Relaxed structures from a DFT study of F on O's site in amorphous In-Ga oxide (In:Ga = 1:2)

They can include metastable forms and reference structures, such as a clean host or a free molecule. Learned potentials proposed many of the starting structures, and made any amorphous part.

A periodic cell (FGa48In24O107, charge +1), relaxed in r2SCAN:
180
Lattice="13.0356 0 0 0 13.0356 0 0 0 13.0356" pbc="T T T"
Ga 10.907 0.454 0.104
O 1.127 6.435 0.133
O 4.196 11.067 0.133
F 0.875 1.926 0.19
O 3.81 2.784 0.195
O 6.402 4.644 0.309
O 6.179 8.917 0.397
O 11.146 2.198 0.559
O 8.794 8.279 0.659
Ga 9.999 9.773 0.718
O 3.849 5.67 0.772
O 3.382 8.583 0.994
In 2.836 1.071 1.051
Ga 12.677 3.112 1.081
Ga 4.758 4.118 1.084
In 5.705 12.185 1.208
In 2.317 10.438 1.258
O 7.195 2.325 1.41
Ga 7.862 4.122 1.403
In 10.358 6.797 1.367
O 0.492 9.315 1.403
O 10.973 12.573 1.696
O 1.52 12.502 1.8
O 1.011 4.015 1.935
Ga 0.945 5.887 1.872
O 8.915 10.706 1.867
O 10.924 8.728 2.03
O 9.075 5.338 2.088
In 7.396 9.226 2.103
In 4.151 7.115 2.244
O 4.375 0.305 2.29
O 12.217 6.156 2.34
O 7.569 12.983 2.442
Ga 9.325 12.351 2.59
O 6.05 10.782 2.741
O 12.508 1.951 2.845
In 12.771 12.832 2.836
O 4.74 3.752 2.867
Ga 12.473 9.159 2.923
O 2.31 1.793 3.046
O 5.949 6.185 3.013
O 2.296 6.383 3.042
Ga 7.646 1.808 3.157
O 2.946 10.648 3.258
O 7.514 3.813 3.418
O 9.516 1.563 3.52
Ga 1.049 3.073 3.546
O 4.944 8.422 3.639
O 12.533 10.889 3.649
In 2.815 12.667 3.634
Ga 4.582 10.142 3.778
O 7.82 8.346 3.923
Ga 8.817 5.181 3.981
Ga 11.126 2.58 4.057
Ga 5.891 4.668 4.154
O 10.014 6.665 4.201
In 3.959 2.444 4.296
In 12.043 6.099 4.434
O 12.896 8.076 4.369
In 6.818 12.07 4.361
O 9.293 12.143 4.433
O 12.634 3.874 4.486
Ga 6.272 7.39 4.478
O 6.7 1.09 4.633
Ga 2.693 5.65 4.702
O 2.291 3.81 4.841
O 10.039 3.976 4.766
O 0.957 12.806 4.777
Ga 9.355 8.196 4.953
O 7.344 5.831 5.19
O 4.362 6.083 5.23
O 3.538 0.653 5.308
Ga 0.339 11.114 5.277
O 5.07 11.084 5.266
Ga 9.412 0.745 5.401
O 10.473 9.587 5.378
O 11.21 1.294 5.476
O 5.368 3.423 5.478
O 7.565 10.585 5.643
O 1.173 6.127 5.66
O 1.539 9.836 5.77
Ga 1.001 8.009 5.927
Ga 9.331 10.952 6.025
O 5.966 8.143 6.233
Ga 1.945 0.702 6.332
O 8.57 2.159 6.319
In 0.5 4.208 6.411
O 11.7 5.56 6.434
O 0.669 2.005 6.529
In 6.494 2.081 6.576
Ga 9.726 3.542 6.571
Ga 6.045 10.005 6.593
O 2.893 8.034 6.682
O 9.085 7.571 6.771
O 12.318 11.234 6.773
Ga 4.497 7.106 6.931
O 9.325 12.606 6.904
Ga 12.046 1.472 7.119
Ga 7.447 6.137 7.104
Ga 11.445 9.646 7.226
Ga 2.74 9.861 7.229
O 2.111 12.057 7.247
O 12.628 8.196 7.29
O 8.924 4.975 7.374
Ga 10.34 6.279 7.36
O 6.178 0.229 7.533
O 5.669 5.71 7.538
O 11.19 3.07 7.635
O 3.146 1.453 7.69
O 4.471 10.51 7.715
O 9.725 10.076 7.784
In 4.17 12.662 7.807
O 7.075 10.135 8.234
O 0.774 4.18 8.424
Ga 8.462 8.825 8.405
O 6.453 3.17 8.461
In 8.029 12.616 8.487
O 12.189 0.465 8.638
In 0.403 11.621 8.574
O 3.34 4.352 8.661
O 7.566 7.166 8.73
Ga 5.183 4.483 8.844
O 4.636 7.865 8.805
O 1.906 9.618 8.891
Ga 2.848 2.586 9.01
O 10.845 6.129 9.114
O 8.806 1.502 9.181
O 12.084 10.054 9.232
In 11.89 4.256 9.327
In 0.225 8.242 9.35
O 1.932 7.044 9.422
Ga 7.823 2.938 9.719
Ga 1.786 5.231 9.656
In 5.565 10.527 9.71
Ga 6.062 7.258 9.864
Ga 3.187 8.371 9.878
O 4.292 12.357 9.938
In 10.64 0.907 10.015
O 9.383 8.573 10.038
O 9.561 12.082 10.147
O 1.493 12.251 10.14
O 6.906 12.195 10.218
O 4.3 2.441 10.297
O 8.34 4.561 10.436
O 5.638 5.472 10.385
O 1.675 2.511 10.497
O 0.068 5.427 10.537
In 9.432 6.525 10.588
In 10.458 10.243 10.565
O 10.956 2.941 10.658
O 6.352 8.884 10.765
O 3.83 9.966 10.842
In 5.439 0.762 10.908
O 6.915 2.271 11.241
In 0.878 0.761 11.294
O 2.718 4.893 11.286
Ga 2.853 11.564 11.294
O 12.914 8.108 11.428
O 11.93 0.236 11.63
Ga 3.139 3.144 11.577
Ga 6.979 5.062 11.636
O 3.79 7.62 11.552
Ga 8.17 12.09 11.609
O 7.648 6.812 11.654
Ga 12.595 6.238 12.08
O 8.589 10.36 12.113
O 2.817 0.296 12.151
Ga 7.577 8.65 12.193
O 10.733 6.541 12.307
O 1.507 10.602 12.331
Ga 10.586 3.533 12.371
Ga 2.853 6.34 12.43
O 9.162 0.479 12.461
O 11.318 10.215 12.512
O 6.616 0.035 12.618
Ga 4.467 9.174 12.614
Ga 0.042 9.51 12.628
Ga 7.8 1.764 12.803
O 8.839 3.502 12.885
O 12.065 4.47 12.992

A periodic cell (FGa48In24O107, charge +1), relaxed in HSE06:
180
Lattice="13.0356 0 0 0 13.0356 0 0 0 13.0356" pbc="T T T"
Ga 10.915 0.437 0.105
O 1.125 6.422 0.138
O 4.179 11.068 0.14
F 0.882 1.951 0.179
O 3.788 2.795 0.205
O 6.41 4.619 0.295
O 6.182 8.943 0.382
O 11.169 2.176 0.553
O 8.79 8.281 0.664
Ga 10.008 9.756 0.704
O 3.866 5.682 0.769
O 3.392 8.606 1.027
In 2.832 1.075 1.051
Ga 12.674 3.114 1.075
Ga 4.757 4.121 1.081
In 5.686 12.173 1.2
In 2.31 10.45 1.267
O 7.21 2.302 1.412
Ga 7.874 4.101 1.39
In 10.358 6.794 1.367
O 0.49 9.333 1.402
O 10.983 12.578 1.707
O 8.932 10.698 1.849
O 1.514 12.516 1.809
O 0.981 4.019 1.948
Ga 0.926 5.885 1.876
O 10.939 8.721 2.011
O 9.071 5.339 2.073
In 7.41 9.233 2.085
O 4.365 0.297 2.265
In 4.125 7.116 2.255
O 12.21 6.168 2.353
O 7.583 12.964 2.447
Ga 9.338 12.329 2.595
O 6.057 10.775 2.722
In 12.776 12.835 2.844
O 12.499 1.946 2.864
O 4.752 3.734 2.856
Ga 12.472 9.171 2.922
O 2.305 1.812 3.035
O 5.912 6.181 3.021
O 2.285 6.372 3.035
Ga 7.663 1.786 3.154
O 2.963 10.685 3.251
O 7.526 3.808 3.397
O 9.52 1.566 3.533
Ga 1.023 3.071 3.549
O 4.918 8.419 3.645
In 2.816 12.694 3.627
O 12.548 10.895 3.654
Ga 4.587 10.145 3.763
O 7.808 8.341 3.902
Ga 8.821 5.18 3.967
Ga 11.119 2.577 4.073
Ga 5.912 4.648 4.126
O 10.003 6.671 4.19
In 3.914 2.493 4.304
In 6.837 12.047 4.346
In 12.03 6.125 4.436
O 12.897 8.089 4.368
O 9.313 12.139 4.434
O 12.618 3.879 4.496
Ga 6.26 7.389 4.462
O 6.801 1.051 4.67
Ga 2.665 5.66 4.706
O 2.267 3.823 4.832
O 10.025 3.974 4.768
O 0.964 12.813 4.774
Ga 9.338 8.195 4.948
O 7.339 5.83 5.171
O 4.326 6.077 5.245
O 5.096 11.079 5.245
O 3.522 0.691 5.287
Ga 0.355 11.125 5.281
Ga 9.38 0.751 5.399
O 5.391 3.399 5.446
O 10.458 9.58 5.381
O 11.181 1.308 5.5
O 7.573 10.567 5.626
O 1.149 6.137 5.654
O 1.545 9.845 5.787
Ga 0.991 8.02 5.933
Ga 9.325 10.951 6.027
O 5.951 8.14 6.214
Ga 1.95 0.717 6.334
O 8.568 2.163 6.353
In 0.46 4.229 6.413
O 11.685 5.596 6.422
O 0.67 2.016 6.537
In 6.496 2.08 6.579
Ga 9.721 3.544 6.57
Ga 6.048 10 6.577
O 2.874 8.03 6.69
O 9.083 7.568 6.763
O 12.326 11.235 6.769
Ga 4.483 7.106 6.908
O 9.271 12.603 6.895
Ga 12.045 1.497 7.119
Ga 7.441 6.139 7.083
Ga 11.447 9.654 7.217
Ga 2.744 9.847 7.242
O 12.641 8.221 7.307
O 2.097 12.084 7.259
O 8.91 4.977 7.357
Ga 10.32 6.268 7.369
O 5.666 5.724 7.533
O 6.157 0.265 7.576
O 11.2 3.101 7.626
O 3.163 1.447 7.694
O 4.466 10.526 7.699
O 9.731 10.075 7.777
In 4.159 12.66 7.84
O 7.057 10.098 8.216
O 0.755 4.226 8.411
Ga 8.468 8.822 8.39
O 6.454 3.183 8.472
In 8.026 12.674 8.497
O 12.17 0.476 8.627
In 0.387 11.658 8.566
O 3.353 4.33 8.69
O 7.568 7.166 8.705
Ga 5.191 4.503 8.839
O 4.619 7.867 8.795
O 1.936 9.612 8.909
Ga 2.895 2.563 9.031
O 10.818 6.088 9.12
O 8.822 1.518 9.201
O 12.097 10.081 9.235
In 11.892 4.252 9.336
O 1.92 7.042 9.45
In 0.255 8.29 9.352
Ga 7.817 2.945 9.737
Ga 1.777 5.228 9.662
In 5.575 10.512 9.699
Ga 6.064 7.272 9.81
Ga 3.191 8.363 9.894
In 10.649 0.902 10.022
O 9.417 8.562 10.004
O 4.306 12.347 9.952
O 1.486 12.237 10.143
O 9.573 12.086 10.153
O 6.922 12.171 10.205
O 4.308 2.402 10.335
O 5.648 5.505 10.374
O 1.691 2.488 10.487
O 8.331 4.56 10.467
In 10.458 10.24 10.548
O 0.068 5.386 10.565
In 9.454 6.535 10.608
O 10.967 2.93 10.656
O 6.369 8.867 10.738
O 3.857 9.966 10.848
In 5.468 0.734 10.905
O 6.938 2.216 11.239
In 0.888 0.75 11.295
O 2.72 4.882 11.287
Ga 2.851 11.552 11.302
O 12.933 8.111 11.419
O 11.941 0.245 11.63
Ga 3.133 3.132 11.581
Ga 6.972 5.105 11.637
O 3.754 7.636 11.579
Ga 8.179 12.072 11.606
O 7.691 6.821 11.674
Ga 12.6 6.243 12.077
O 8.597 10.34 12.09
O 2.788 0.28 12.168
Ga 7.571 8.652 12.187
O 10.752 6.573 12.317
O 1.516 10.59 12.338
Ga 10.594 3.501 12.371
Ga 2.848 6.322 12.432
O 9.167 0.447 12.479
O 11.318 10.2 12.492
Ga 4.452 9.181 12.632
Ga 0.045 9.508 12.625
O 6.618 13.03 12.615
Ga 7.814 1.739 12.809
O 8.857 3.457 12.897
O 12.033 4.474 13.012

A periodic cell (FGa48In24O107, charge -1), relaxed in r2SCAN:
180
Lattice="13.0356 0 0 0 13.0356 0 0 0 13.0356" pbc="T T T"
Ga 11.042 0.419 0.062
O 3.85 2.79 0.142
O 1.155 6.449 0.101
Ga 0.193 2.946 0.347
O 6.459 4.649 0.3
O 4.337 10.944 0.335
O 6.223 8.806 0.406
F 12.936 12.842 0.429
O 11.447 2.19 0.473
O 8.851 8.293 0.629
O 3.902 5.649 0.716
Ga 10.007 9.827 0.742
O 3.357 8.468 0.939
Ga 4.809 4.097 1.045
In 2.928 1.041 1.061
In 10.379 6.833 1.347
In 2.42 10.401 1.285
In 5.774 12.189 1.278
O 7.215 2.338 1.39
Ga 7.939 4.111 1.368
O 0.52 9.402 1.411
O 10.852 12.585 1.706
O 0.994 3.896 1.773
Ga 0.918 5.76 1.787
O 8.885 10.666 1.924
O 1.78 12.422 1.907
O 10.962 8.757 2.026
O 9.072 5.387 2.081
In 7.386 9.177 2.113
In 4.129 7.053 2.248
O 12.224 6.149 2.28
O 4.461 0.33 2.361
O 7.551 12.991 2.446
Ga 9.291 12.346 2.601
In 12.831 12.754 2.612
O 4.782 3.689 2.817
O 6.123 10.773 2.807
Ga 12.508 9.186 2.927
O 2.334 1.786 3.001
O 5.923 6.123 3.015
O 2.267 6.279 2.977
O 12.542 1.739 3.053
Ga 7.645 1.8 3.139
O 2.993 10.537 3.332
Ga 0.947 2.976 3.408
O 7.565 3.8 3.399
O 9.491 1.55 3.526
O 5.061 8.406 3.516
O 12.553 10.921 3.64
In 2.911 12.59 3.696
Ga 4.654 10.102 3.8
O 7.841 8.282 3.914
Ga 11.128 2.514 4.018
Ga 8.854 5.188 3.974
Ga 5.944 4.591 4.087
O 10.044 6.675 4.208
In 3.906 2.453 4.268
O 12.625 3.908 4.396
In 12.075 6.099 4.388
O 12.923 8.083 4.359
In 6.849 12.065 4.412
Ga 6.275 7.339 4.47
O 9.222 12.14 4.455
O 6.742 1.093 4.649
O 10.051 3.957 4.74
Ga 2.656 5.618 4.673
O 2.236 3.789 4.775
O 1.062 12.784 4.831
Ga 9.369 8.21 4.954
O 7.343 5.809 5.177
O 4.283 6.165 5.225
O 3.582 0.659 5.336
O 5.084 11.084 5.282
Ga 0.31 11.168 5.292
Ga 9.354 0.753 5.417
O 5.346 3.433 5.437
O 10.483 9.602 5.394
O 11.129 1.321 5.519
O 1.171 6.143 5.656
O 7.574 10.521 5.663
O 1.489 9.875 5.814
Ga 1.007 8.032 5.947
Ga 9.326 10.945 6.058
O 5.941 8.15 6.202
Ga 1.938 0.697 6.32
O 8.545 2.185 6.333
In 0.485 4.19 6.349
O 11.702 5.591 6.404
O 0.661 2.014 6.513
Ga 9.731 3.544 6.544
In 6.476 2.108 6.566
Ga 6.039 10 6.619
O 2.866 8.108 6.721
O 9.055 7.578 6.756
O 12.314 11.273 6.81
Ga 4.458 7.149 6.917
O 9.262 12.602 6.919
Ga 12.034 1.503 7.093
Ga 7.437 6.159 7.093
O 8.905 4.981 7.328
Ga 10.317 6.279 7.315
O 12.65 8.216 7.331
Ga 11.485 9.68 7.284
Ga 2.689 9.95 7.272
O 2.103 12.08 7.346
O 6.184 0.228 7.464
O 5.65 5.753 7.523
O 11.199 3.117 7.617
O 3.147 1.501 7.654
O 4.468 10.537 7.713
O 9.746 10.06 7.812
In 4.186 12.71 7.77
O 7.08 10.152 8.254
O 6.416 3.203 8.446
O 0.775 4.229 8.379
Ga 8.468 8.84 8.446
In 7.966 12.617 8.512
O 12.112 0.476 8.571
O 3.332 4.387 8.625
O 7.564 7.184 8.734
In 0.366 11.744 8.674
Ga 5.163 4.522 8.829
O 4.67 7.951 8.79
Ga 2.842 2.603 8.999
O 1.92 9.702 8.974
O 10.762 6.132 9.079
O 8.719 1.53 9.152
In 11.908 4.321 9.305
O 12.105 10.09 9.268
O 2.029 7.115 9.368
In 0.255 8.233 9.393
Ga 1.819 5.304 9.576
In 5.557 10.579 9.72
Ga 7.726 2.927 9.76
In 10.561 0.982 9.927
Ga 6.057 7.311 9.866
Ga 3.228 8.454 9.883
O 4.247 12.382 9.863
O 9.373 8.597 10.098
O 9.475 12.089 10.099
O 4.295 2.504 10.287
O 0.056 5.736 10.319
O 6.836 12.234 10.256
O 1.392 12.444 10.295
O 5.603 5.524 10.371
O 1.677 2.531 10.459
O 8.276 4.551 10.456
O 10.909 3.031 10.587
In 9.429 6.511 10.6
In 10.448 10.306 10.575
O 6.372 8.929 10.772
O 3.865 10.032 10.903
In 5.246 0.757 11.095
Ga 2.812 11.623 11.208
O 6.862 2.25 11.288
O 2.656 4.95 11.264
O 11.786 0.273 11.394
O 3.863 7.642 11.515
O 12.932 8.188 11.47
In 0.785 0.906 11.582
Ga 3.096 3.194 11.554
Ga 6.934 5.109 11.621
O 7.649 6.835 11.643
Ga 8.15 12.135 11.616
Ga 12.642 6.28 12.013
O 8.59 10.406 12.143
O 3.233 0.252 12.157
Ga 7.622 8.679 12.178
O 10.762 6.478 12.303
O 1.604 10.607 12.336
Ga 10.714 3.501 12.378
Ga 2.89 6.399 12.42
O 9.199 0.487 12.467
O 11.322 10.268 12.522
Ga 4.523 9.158 12.647
Ga 0.069 9.615 12.643
O 6.635 0.027 12.658
O 12.311 4.435 12.66
Ga 7.842 1.746 12.797
O 8.974 3.447 12.933

A periodic cell (FGa48In24O107, charge -1), relaxed in HSE06:
180
Lattice="13.0356 0 0 0 13.0356 0 0 0 13.0356" pbc="T T T"
Ga 11.043 0.407 0.061
O 1.151 6.432 0.107
O 3.818 2.814 0.158
Ga 0.177 2.95 0.344
O 6.462 4.628 0.288
O 4.324 10.949 0.349
O 6.227 8.829 0.397
F 12.926 12.814 0.421
O 11.451 2.172 0.471
O 8.853 8.292 0.636
O 3.914 5.672 0.721
Ga 10.024 9.809 0.72
Ga 4.802 4.112 1.046
O 3.366 8.505 0.99
In 2.939 1.048 1.054
In 10.382 6.828 1.346
In 2.412 10.428 1.296
In 5.763 12.176 1.28
O 7.231 2.315 1.393
Ga 7.945 4.092 1.357
O 0.522 9.423 1.404
O 10.856 12.596 1.714
O 0.964 3.889 1.774
Ga 0.9 5.75 1.791
O 8.911 10.666 1.896
O 1.772 12.453 1.904
O 10.981 8.751 2.003
O 9.072 5.382 2.062
In 7.422 9.187 2.086
O 4.463 0.329 2.342
O 12.216 6.153 2.293
In 4.098 7.063 2.267
O 7.55 12.965 2.451
Ga 9.3 12.335 2.603
In 12.828 12.755 2.605
O 4.786 3.692 2.813
O 6.129 10.739 2.79
Ga 12.513 9.197 2.919
O 2.337 1.812 2.982
O 5.89 6.138 3.025
O 2.253 6.261 2.975
O 12.536 1.724 3.082
Ga 7.656 1.781 3.135
O 3.009 10.599 3.326
Ga 0.925 2.972 3.408
O 7.566 3.802 3.376
O 9.491 1.551 3.526
O 4.959 8.385 3.602
O 12.58 10.93 3.638
In 2.909 12.637 3.683
Ga 4.651 10.109 3.793
O 7.825 8.288 3.891
Ga 11.116 2.505 4.032
Ga 8.854 5.189 3.957
Ga 5.954 4.589 4.071
O 10.029 6.685 4.192
In 3.867 2.506 4.274
O 12.606 3.91 4.399
In 12.06 6.121 4.388
O 12.923 8.096 4.354
In 6.877 12.025 4.395
Ga 6.266 7.353 4.458
O 9.232 12.135 4.452
O 6.879 1.04 4.701
O 10.034 3.956 4.734
Ga 2.623 5.623 4.679
O 2.204 3.797 4.77
O 1.081 12.791 4.838
Ga 9.353 8.215 4.948
O 7.338 5.816 5.158
O 3.57 0.706 5.314
O 4.247 6.122 5.255
O 5.121 11.082 5.267
Ga 0.338 11.177 5.291
Ga 9.291 0.768 5.411
O 5.378 3.397 5.404
O 10.472 9.601 5.39
O 11.08 1.333 5.539
O 1.138 6.15 5.647
O 7.589 10.487 5.649
O 1.502 9.878 5.825
Ga 0.997 8.039 5.949
Ga 9.324 10.949 6.056
O 5.936 8.137 6.201
Ga 1.944 0.709 6.322
In 0.443 4.2 6.346
O 8.541 2.205 6.375
O 11.682 5.619 6.387
O 0.653 2.016 6.517
Ga 9.732 3.555 6.539
In 6.48 2.106 6.578
Ga 6.046 9.99 6.607
O 9.061 7.585 6.749
O 2.85 8.094 6.73
O 12.332 11.281 6.8
Ga 4.446 7.14 6.898
O 9.194 12.603 6.905
Ga 12.023 1.516 7.083
Ga 7.432 6.164 7.073
O 8.897 4.993 7.308
Ga 10.304 6.277 7.324
O 12.661 8.245 7.344
Ga 11.493 9.699 7.269
Ga 2.7 9.931 7.281
O 2.096 12.1 7.36
O 6.159 0.262 7.51
O 5.651 5.764 7.528
O 11.213 3.144 7.599
O 3.156 1.492 7.662
O 4.468 10.546 7.698
O 9.758 10.069 7.8
In 4.176 12.706 7.806
O 7.07 10.122 8.239
O 0.764 4.264 8.357
Ga 8.481 8.839 8.422
O 6.41 3.211 8.462
In 7.956 12.655 8.526
O 12.089 0.486 8.559
O 3.343 4.377 8.652
O 7.573 7.186 8.707
In 0.36 11.788 8.668
Ga 5.171 4.539 8.834
O 4.649 7.944 8.785
Ga 2.878 2.592 9.011
O 1.955 9.698 8.989
O 10.751 6.093 9.082
O 8.722 1.534 9.181
In 11.914 4.309 9.307
O 12.123 10.131 9.266
O 2.008 7.116 9.404
In 0.289 8.301 9.388
Ga 1.807 5.3 9.58
In 5.569 10.558 9.713
Ga 7.712 2.925 9.78
Ga 6.065 7.318 9.808
In 10.561 0.976 9.932
Ga 3.233 8.442 9.906
O 4.26 12.367 9.876
O 9.418 8.586 10.05
O 9.481 12.086 10.1
O 6.846 12.2 10.25
O 4.299 2.475 10.315
O 1.393 12.443 10.307
O 1.687 2.521 10.445
O 5.621 5.555 10.367
O 0.06 5.67 10.353
O 8.269 4.543 10.478
O 10.923 3.017 10.584
In 9.461 6.523 10.611
In 10.452 10.303 10.554
O 6.393 8.902 10.744
O 3.893 10.031 10.912
In 5.251 0.731 11.11
Ga 2.824 11.622 11.215
O 6.868 2.195 11.29
O 2.667 4.937 11.262
O 11.787 0.287 11.394
O 12.961 8.188 11.452
In 0.778 0.913 11.574
Ga 3.091 3.179 11.556
Ga 6.942 5.145 11.625
O 3.82 7.661 11.553
Ga 8.154 12.112 11.613
O 7.708 6.836 11.666
Ga 12.647 6.278 12.01
O 8.6 10.379 12.118
O 3.268 0.248 12.166
Ga 7.615 8.673 12.173
O 10.784 6.52 12.309
O 1.621 10.603 12.339
Ga 10.711 3.471 12.374
Ga 2.882 6.373 12.419
O 9.198 0.457 12.476
O 11.328 10.248 12.495
Ga 0.084 9.613 12.632
O 12.276 4.435 12.686
Ga 4.505 9.166 12.675
O 6.638 13.02 12.659
Ga 7.847 1.718 12.8
O 8.978 3.413 12.935
